Relaxed structures from a DFT study of interstitial H in amorphous In-Ga-Zn oxide (In:Ga:Zn = 10:1:1)

They can include metastable forms and reference structures, such as a clean host or a free molecule. Learned potentials proposed many of the starting structures, and made any amorphous part.

A periodic cell (Ga6HIn60O105Zn6, charge +1), relaxed in HSE06:
178
Lattice="13.4252 0 0 0 13.4252 0 0 0 13.4252" pbc="T T T"
O 6.953 5.857 0.011
O 6.313 10.201 0.037
O 11.463 12.418 0.241
O 5.85 0.362 0.268
In 10.39 3.284 0.276
O 12.334 3.986 0.322
In 0.37 2.501 0.465
O 0.87 6.303 0.487
O 2.005 0.47 0.627
O 3.05 9.266 0.7
In 9.068 6.066 0.756
In 2.708 7.205 0.863
O 9.994 1.384 0.959
O 11.069 6.871 1.11
In 4.009 13.195 1.128
In 6.193 2.304 1.296
O 1.023 11.122 1.342
In 3.067 3.689 1.416
O 3.925 5.528 1.364
In 7.299 12.771 1.528
In 12.83 5.475 1.627
In 12.434 10.613 1.644
O 4.182 2.028 1.672
O 9.392 4.278 1.824
In 5.897 6.01 1.782
O 10.497 9.741 1.786
In 11.198 0.178 2.125
O 13.05 1.343 2.066
O 1.126 3.734 2.075
In 5.664 9.864 2.059
O 5.538 11.976 2.305
In 1.03 13.159 2.399
O 7.264 1.18 2.635
O 6.257 4.046 2.572
O 5.438 7.806 2.603
In 2.292 9.992 2.636
O 7.942 6.369 2.695
O 9.054 12.465 2.652
O 2.887 12.248 2.763
O 2.307 7.749 2.857
In 11.194 7.929 2.935
O 12.905 9.035 2.974
O 7.519 9.633 2.996
O 12.568 12.249 2.959
In 9.362 10.526 3.438
In 8.173 4.331 3.463
O 12.608 6.369 3.452
In 0.368 2.656 3.722
Ga 7.847 7.946 3.658
O 4.208 9.905 3.658
O 11.976 3.658 3.773
In 8.577 0.643 4.075
O 1.635 1.066 4.092
O 10.648 0.866 4.161
In 3.96 7.807 4.227
O 9.628 8.415 4.157
Zn 5.255 4.022 4.267
In 0.675 7.845 4.274
In 4.057 11.968 4.435
H 13.16 11.97 4.375
O 1.576 9.723 4.591
O 4.569 5.815 4.81
Zn 10.772 2.717 4.873
O 8.789 2.812 4.886
O 3.646 3.304 4.872
O 4.592 0.552 5.015
O 0.964 4.186 5.029
O 10.16 11.439 5.1
Ga 3.09 1.602 5.152
In 12.562 5.106 5.219
O 6.919 4.582 5.261
O 7.238 7.587 5.338
O 13.271 12.068 5.363
O 2.317 7.154 5.515
In 2.689 5.053 5.628
In 11.42 12.969 5.644
O 7.918 13.253 5.824
O 13.172 6.911 5.978
O 5.311 11.44 5.983
O 8.003 9.971 6.102
O 2.559 12.104 6.137
O 12.562 1.205 6.258
O 4.685 8.071 6.317
Ga 7.811 3.427 6.412
In 5.986 6.261 6.373
In 6.066 9.563 6.377
In 1.004 10.51 6.371
In 6.034 0.274 6.482
O 11.227 3.99 6.489
O 10.468 6.964 6.569
In 0.908 0.055 6.733
In 8.872 8.217 6.709
O 2.214 1.606 6.8
In 8.918 11.608 6.804
O 12.659 9.519 6.953
Ga 12.059 7.84 7.084
O 6.735 2.188 7.239
In 2.836 7.751 7.495
O 8.592 4.58 7.591
O 10.762 12.364 7.627
O 2.724 5.505 7.692
In 3.852 11.348 7.681
In 12.175 2.586 7.77
O 2.406 9.765 7.833
O 0.264 4.049 7.856
In 10.49 5.415 7.971
O 7.153 7.503 7.965
O 0.325 11.906 7.991
O 5.731 4.948 8.151
O 10.028 9.408 8.182
Zn 11.781 10.739 8.175
O 5.199 12.985 8.213
O 5.628 10.147 8.399
In 1.849 2.853 8.461
O 12.241 6.908 8.69
O 8.204 12.135 8.681
O 3.795 2.447 8.933
O 0.219 1.59 9.04
O 10.694 1.678 9.001
In 0.604 5.687 8.974
In 5.913 2.884 9.066
In 7.598 5.721 9.106
O 4.187 7.382 9.205
O 1.457 7.549 9.326
Zn 6.432 11.774 9.264
In 9.776 13.239 9.323
In 3.999 5.294 9.392
O 3.004 12.071 9.478
O 11.011 4.237 9.637
O 9.475 6.577 9.622
In 5.986 8.47 9.619
In 3.992 0.448 9.717
In 1.184 11.146 9.728
O 12.579 10.253 9.984
In 9.672 8.732 10.075
O 7.645 3.79 10.155
O 2.096 4.454 10.176
O 5.811 1.244 10.319
In 9.508 2.882 10.369
In 13.126 8.231 10.417
In 12.337 1.364 10.607
O 6.514 6.466 10.754
In 3.022 8.177 10.79
O 7.683 9.058 10.771
O 11.248 12.959 10.835
O 8.74 0.878 10.901
O 4.831 4.053 10.879
O 13.188 6.008 11.004
In 11.026 5.78 11.066
O 4.69 9.347 11.144
O 1.478 9.492 11.185
O 6.317 11.829 11.218
O 2.903 1.108 11.324
Zn 3.223 3.006 11.343
O 11.212 7.868 11.317
O 9.963 10.278 11.727
O 0.815 12.068 11.705
In 6.885 0.611 11.899
O 10.846 2.229 11.862
In 6.589 4.485 11.91
In 12.009 11.29 11.857
In 1.377 5.346 12.124
Zn 7.375 7.492 12.122
O 0.155 1.378 12.202
O 2.957 6.708 12.188
In 7.96 10.69 12.181
Ga 5.039 10.805 12.201
Ga 1.61 0.243 12.253
O 9.721 4.897 12.435
In 10.07 0.245 12.618
O 7.042 2.713 12.893
O 2.123 3.546 12.931
O 3.646 11.78 12.888
In 1.868 10.576 12.955
O 12.546 9.724 13.117
O 8.279 12.602 13.062
O 8.779 7.94 13.284
In 10.694 8.721 13.253

A periodic cell (Ga6HIn60O105Zn6, charge -1), relaxed in r2SCAN:
178
Lattice="13.4252 0 0 0 13.4252 0 0 0 13.4252" pbc="T T T"
In 10.332 3.301 0.162
O 11.446 12.429 0.182
O 5.813 0.296 0.264
O 12.295 3.953 0.325
In 0.316 2.438 0.488
O 0.742 6.273 0.534
O 1.924 0.453 0.692
O 9.933 1.381 0.819
In 9.038 6.067 0.79
O 3.118 9.243 0.857
In 2.573 7.165 0.973
O 11.032 6.849 1.187
In 3.934 13.192 1.189
In 6.195 2.224 1.3
In 2.997 3.613 1.426
O 3.825 5.482 1.443
O 0.988 11.128 1.409
In 7.239 12.663 1.515
O 4.164 1.98 1.662
In 12.398 10.607 1.672
O 9.387 4.231 1.796
In 12.762 5.374 1.768
In 5.821 5.867 1.752
O 10.482 9.71 1.791
In 5.409 9.834 1.899
In 11.154 0.193 1.99
O 13.014 1.307 2.113
O 1.054 3.738 2.085
O 5.434 11.964 2.34
O 6.222 3.928 2.616
O 7.802 6.246 2.634
O 5.507 7.739 2.608
O 8.995 12.385 2.645
In 0.984 13.122 2.597
O 7.232 1.083 2.658
In 2.164 9.976 2.782
O 12.994 9.017 2.928
O 7.312 9.701 2.861
O 2.849 12.192 2.862
O 2.245 7.706 2.992
In 11.209 7.957 3.03
O 12.419 12.249 3.008
Ga 7.407 7.918 3.4
In 9.199 10.419 3.356
In 8.185 4.262 3.46
O 12.594 6.399 3.579
O 4.167 9.837 3.65
In 0.357 2.658 3.774
O 11.983 3.7 3.775
O 9.299 8.201 3.839
O 1.79 1.197 3.946
O 10.649 0.808 4.005
In 8.586 0.593 4.088
Zn 5.276 3.916 4.335
In 3.934 7.806 4.311
In 4.26 11.891 4.418
In 0.581 7.882 4.498
O 4.565 5.784 4.792
O 1.546 9.715 4.755
Zn 10.893 2.596 4.92
O 8.842 2.74 4.886
O 4.686 0.517 5.033
O 1.007 4.258 4.958
O 10.372 11.129 4.961
O 3.734 3.208 5.082
In 11.67 12.744 5.103
Ga 3.108 1.476 5.243
O 7.026 7.62 5.189
O 6.95 4.556 5.287
In 12.609 5.13 5.331
H 11.103 9.633 5.343
O 11.275 8.661 5.448
O 0.197 12.55 5.519
In 2.742 5.009 5.646
O 2.285 7.108 5.666
O 5.658 11.366 5.92
O 8.15 13.093 5.866
In 9.19 7.831 6.008
O 8.295 9.714 6.143
O 2.954 12.002 6.144
O 12.227 1.589 6.161
O 13.1 6.944 6.245
In 6.198 0.101 6.436
Ga 7.858 3.361 6.407
O 11.019 4.278 6.399
In 5.931 6.244 6.39
O 4.616 8.156 6.357
In 6.303 9.415 6.408
In 1.196 10.898 6.404
O 2.068 1.606 6.789
In 9.236 11.372 6.784
In 0.385 0.455 7.126
O 6.801 2.072 7.195
Ga 12.071 8.27 7.177
O 13.181 9.686 7.285
In 2.763 7.915 7.539
O 10.96 12.403 7.479
O 0.121 4.193 7.682
O 8.56 4.422 7.71
O 2.67 5.142 7.734
In 4.076 11.294 7.742
In 11.881 2.934 7.805
In 10.254 5.783 7.75
O 6.92 7.395 7.932
O 10.545 9.426 8.132
O 2.473 9.902 8.063
O 5.654 4.843 8.163
O 5.362 12.979 8.248
In 1.863 3.088 8.285
Zn 12.084 10.972 8.274
O 0.458 12.148 8.274
O 5.777 10.11 8.397
O 12.047 7.071 8.675
O 8.426 11.831 8.696
O 10.625 1.689 8.944
O 0.106 1.779 8.897
O 3.749 2.419 8.923
In 0.411 5.798 8.851
In 5.879 2.815 8.963
In 7.505 5.686 9.088
O 4.1 7.322 9.194
Zn 6.602 11.742 9.23
In 9.845 13.201 9.188
O 1.414 7.55 9.302
O 10.911 4.332 9.405
In 3.933 5.229 9.429
O 9.348 6.65 9.623
In 5.963 8.405 9.614
In 3.994 0.438 9.719
O 3.277 11.948 9.664
In 1.397 11.056 9.778
In 9.733 8.829 9.934
O 12.706 10.304 10.075
In 9.433 2.9 10.229
O 7.548 3.765 10.168
O 1.969 4.422 10.205
O 5.767 1.303 10.369
In 12.338 1.394 10.538
In 13.103 8.272 10.476
O 7.729 9.048 10.698
O 8.715 0.817 10.79
O 6.444 6.463 10.76
In 3.028 8.09 10.847
O 11.29 12.968 10.759
In 10.935 5.815 10.933
O 13.11 6.028 10.941
O 4.704 4.055 10.983
O 4.688 9.317 11.138
O 6.336 11.839 11.16
O 2.856 1.073 11.34
Zn 3.092 2.976 11.316
O 11.159 7.889 11.312
O 1.513 9.404 11.303
O 10.808 2.292 11.727
O 9.993 10.304 11.703
O 0.868 12.007 11.769
In 6.884 0.577 11.889
In 6.515 4.41 11.922
In 12.073 11.308 11.86
Zn 7.476 7.418 12.028
In 1.25 5.314 12.141
In 7.968 10.652 12.144
Ga 5.013 10.857 12.101
O 0.096 1.319 12.19
Ga 1.588 0.207 12.303
O 2.868 6.667 12.288
O 9.671 4.956 12.381
In 10.038 0.232 12.485
O 7.089 2.649 12.907
O 2.033 3.504 12.946
O 3.635 11.755 12.926
O 8.27 12.575 13.041
O 12.551 9.704 13.143
In 1.882 10.534 13.053
O 8.721 7.962 13.307
In 10.686 8.691 13.257
O 6.922 5.791 13.417
O 6.265 10.287 13.418

A periodic cell (Ga6HIn60O105Zn6, charge -1), relaxed in HSE06:
178
Lattice="13.4252 0 0 0 13.4252 0 0 0 13.4252" pbc="T T T"
In 10.338 3.308 0.175
O 11.434 12.461 0.164
O 5.812 0.31 0.252
O 12.284 3.977 0.354
In 0.316 2.495 0.458
O 0.777 6.303 0.513
O 1.969 0.407 0.677
O 9.952 1.393 0.826
In 9.039 6.063 0.78
O 3.106 9.237 0.863
In 2.599 7.178 0.978
O 11.026 6.869 1.188
In 3.955 13.165 1.165
In 6.176 2.245 1.291
In 3.014 3.638 1.392
O 3.846 5.497 1.428
O 1.004 11.099 1.416
In 7.234 12.699 1.502
O 4.157 2.003 1.627
In 12.756 5.465 1.696
In 5.838 5.883 1.748
In 12.421 10.58 1.7
O 9.367 4.237 1.786
O 10.492 9.712 1.795
In 5.45 9.831 1.916
In 11.216 0.229 1.959
O 1.082 3.759 2.049
O 13.06 1.32 2.058
O 5.45 11.953 2.302
O 7.238 1.117 2.628
O 6.215 3.947 2.614
O 7.818 6.252 2.638
O 5.521 7.733 2.63
O 8.951 12.387 2.638
In 1.019 13.135 2.553
In 2.2 9.982 2.782
O 7.327 9.683 2.879
O 2.869 12.197 2.859
O 2.259 7.704 3.004
In 11.184 7.947 3.048
O 12.956 8.991 2.953
O 12.451 12.265 2.974
In 9.203 10.431 3.306
Ga 7.426 7.908 3.431
In 8.175 4.26 3.451
O 12.569 6.375 3.539
O 4.183 9.836 3.644
In 0.39 2.699 3.725
O 11.99 3.637 3.829
O 1.753 1.195 3.945
O 9.306 8.223 3.874
In 8.598 0.616 4.038
O 10.66 0.782 3.977
Zn 5.263 3.937 4.344
In 3.935 7.811 4.326
In 4.249 11.884 4.431
In 0.585 7.881 4.483
O 1.522 9.725 4.728
O 4.559 5.798 4.833
O 8.843 2.753 4.875
O 10.311 11.163 4.94
O 4.639 0.508 5.048
Zn 10.903 2.549 4.97
O 1.003 4.28 4.95
In 11.674 12.71 5.05
O 3.703 3.215 5.055
Ga 3.074 1.487 5.235
O 7.047 7.649 5.221
O 6.948 4.561 5.276
In 12.59 5.121 5.298
H 11.06 9.669 5.387
O 11.243 8.709 5.493
O 0.159 12.525 5.557
In 2.73 5.018 5.651
O 2.283 7.121 5.695
O 8.096 13.157 5.807
O 5.68 11.381 5.893
In 9.209 7.878 6.061
O 2.955 11.929 6.14
O 12.154 1.544 6.247
O 13.053 6.952 6.16
O 8.299 9.723 6.313
In 6.161 0.122 6.432
Ga 7.848 3.365 6.398
O 11.053 4.285 6.436
In 5.95 6.257 6.393
O 4.625 8.175 6.351
In 6.297 9.443 6.408
In 1.181 10.878 6.406
In 9.15 11.495 6.725
O 2.028 1.574 6.78
In 0.335 0.437 7.152
O 6.776 2.087 7.184
Ga 12.084 8.246 7.183
O 13.209 9.651 7.31
In 2.775 7.932 7.546
O 10.915 12.351 7.506
O 0.14 4.164 7.731
O 8.554 4.432 7.689
O 2.689 5.077 7.724
In 10.252 5.779 7.747
In 11.884 2.938 7.842
In 4.053 11.288 7.76
O 6.905 7.365 7.955
O 2.471 9.893 8.085
O 5.667 4.829 8.163
O 10.616 9.335 8.211
O 5.327 12.972 8.227
In 1.871 3.055 8.264
Zn 12.057 10.922 8.277
O 0.447 12.128 8.274
O 5.751 10.107 8.396
O 8.369 11.953 8.638
O 12.114 7.02 8.667
O 0.1 1.756 8.927
O 3.742 2.397 8.921
In 0.448 5.742 8.916
O 10.624 1.685 8.977
In 5.876 2.812 8.965
In 7.517 5.67 9.09
O 4.094 7.312 9.19
Zn 6.577 11.748 9.227
In 9.854 13.199 9.201
O 1.425 7.523 9.31
O 10.899 4.321 9.423
In 3.946 5.224 9.402
O 9.36 6.626 9.634
In 5.965 8.395 9.601
O 3.244 11.969 9.648
In 3.99 0.435 9.719
In 1.381 11.064 9.787
In 9.729 8.784 9.962
O 12.715 10.303 10.104
O 7.563 3.754 10.17
O 1.99 4.452 10.203
O 5.781 1.275 10.338
In 9.443 2.891 10.254
In 13.087 8.261 10.398
In 12.332 1.379 10.56
O 7.728 9.042 10.692
O 8.72 0.822 10.824
O 6.462 6.447 10.756
In 3.024 8.098 10.835
O 11.281 12.963 10.773
O 4.716 4.051 10.949
In 10.948 5.804 10.934
O 13.119 6.009 10.963
O 4.698 9.292 11.121
O 6.34 11.815 11.166
O 2.868 1.075 11.341
Zn 3.094 2.98 11.296
O 11.183 7.875 11.314
O 1.527 9.417 11.298
O 10.816 2.291 11.746
O 9.978 10.285 11.715
O 0.871 12.013 11.782
In 6.876 0.589 11.883
In 6.508 4.425 11.903
In 12.066 11.306 11.874
Zn 7.458 7.431 12.037
In 1.297 5.353 12.127
In 7.967 10.655 12.141
Ga 5.032 10.812 12.105
O 0.119 1.344 12.191
Ga 1.593 0.215 12.299
O 2.894 6.697 12.29
O 9.704 4.956 12.396
In 10.022 0.236 12.498
O 7.034 2.665 12.896
O 2.038 3.533 12.928
O 3.661 11.713 12.924
In 1.893 10.535 13.049
O 8.254 12.576 13.038
O 12.521 9.729 13.172
O 8.744 7.939 13.297
In 10.688 8.693 13.253
O 6.919 5.788 13.414
O 6.279 10.219 13.407
